Relaxed structures: P63/mmc C(0001) on Fm-3m YPo(100)

15 cells of C(0001) on 4 of YPo(100), with [25-70] along [011]; the film is strained by +2.7% and −1.2% in the plane and +0.3% along its normal. The learned potential PET-MAD placed the film on the substrate, for up to three pairs of terminations. DFT then relaxed up to 6 Å on each side of the interface, with the rest of the substrate held and the rest of the film rigid, and the same atoms of each slab alone.

The strained slab of P63/mmc C(0001) alone (C120), relaxed in r2SCAN+rVV10:
120
Lattice="8.9167 0 0 0 8.9167 0 0 0 24" pbc="T T F"
C 6.09 0.234 7.036
C 2.329 0.428 7.037
C 3.71 0.831 7.034
C 8.867 1.02 7.036
C 1.328 1.425 7.037
C 6.491 1.614 7.036
C 7.87 2.018 7.036
C 4.112 2.211 7.034
C 5.492 2.614 7.034
C 1.738 2.802 7.036
C 3.115 3.21 7.036
C 8.275 3.397 7.034
C 0.739 3.802 7.035
C 5.896 3.992 7.035
C 7.275 4.397 7.036
C 3.518 4.59 7.037
C 4.898 4.989 7.035
C 1.141 5.182 7.036
C 2.519 5.588 7.035
C 7.679 5.776 7.037
C 0.142 6.179 7.036
C 5.303 6.367 7.035
C 6.681 6.777 7.035
C 2.924 6.966 7.035
C 4.305 7.369 7.035
C 0.55 7.557 7.034
C 1.928 7.965 7.036
C 7.09 8.154 7.036
C 8.469 8.557 7.034
C 4.71 8.749 7.037
C 6.185 0.137 10.384
C 7.565 0.541 10.382
C 3.809 0.74 10.387
C 5.191 1.138 10.386
C 1.436 1.331 10.386
C 2.813 1.739 10.389
C 7.969 1.921 10.385
C 0.434 2.325 10.389
C 5.591 2.518 10.386
C 6.972 2.92 10.385
C 3.218 3.118 10.387
C 4.598 3.52 10.381
C 0.836 3.706 10.386
C 2.215 4.111 10.382
C 7.376 4.301 10.383
C 8.757 4.706 10.385
C 4.999 4.9 10.38
C 6.38 5.3 10.387
C 2.617 5.491 10.382
C 3.997 5.893 10.387
C 0.241 6.087 10.39
C 1.621 6.49 10.386
C 6.782 6.68 10.39
C 8.16 7.085 10.386
C 4.399 7.273 10.386
C 5.781 7.674 10.387
C 2.025 7.871 10.381
C 3.405 8.276 10.384
C 8.565 8.463 10.379
C 1.028 8.87 10.382
C 6.177 0.181 13.737
C 2.417 0.375 13.737
C 3.8 0.775 13.737
C 0.039 0.969 13.737
C 1.422 1.37 13.737
C 6.578 1.564 13.737
C 7.961 1.964 13.737
C 4.2 2.158 13.737
C 5.583 2.559 13.737
C 1.822 2.752 13.737
C 3.205 3.153 13.737
C 8.361 3.347 13.737
C 0.827 3.748 13.737
C 5.984 3.941 13.737
C 7.366 4.342 13.737
C 3.606 4.536 13.737
C 4.989 4.936 13.737
C 1.228 5.13 13.737
C 2.611 5.531 13.737
C 7.767 5.725 13.737
C 0.233 6.125 13.737
C 5.389 6.319 13.737
C 6.772 6.72 13.737
C 3.011 6.914 13.737
C 4.394 7.314 13.737
C 0.633 7.508 13.737
C 2.016 7.909 13.737
C 7.172 8.102 13.737
C 8.555 8.503 13.737
C 4.795 8.697 13.737
C 0.941 0.024 17.262
C 6.098 0.217 17.262
C 7.48 0.618 17.262
C 3.72 0.812 17.262
C 5.102 1.212 17.262
C 1.342 1.406 17.262
C 2.725 1.807 17.262
C 7.881 2.001 17.262
C 0.347 2.401 17.262
C 5.503 2.595 17.262
C 6.886 2.996 17.262
C 3.125 3.19 17.262
C 4.508 3.59 17.262
C 0.747 3.784 17.262
C 2.13 4.185 17.262
C 7.286 4.378 17.262
C 8.669 4.779 17.262
C 4.909 4.973 17.262
C 6.291 5.374 17.262
C 2.531 5.567 17.262
C 3.913 5.968 17.262
C 0.153 6.162 17.262
C 1.536 6.563 17.262
C 6.692 6.756 17.262
C 8.075 7.157 17.262
C 4.314 7.351 17.262
C 5.697 7.751 17.262
C 1.936 7.945 17.262
C 3.319 8.346 17.262
C 8.475 8.54 17.262
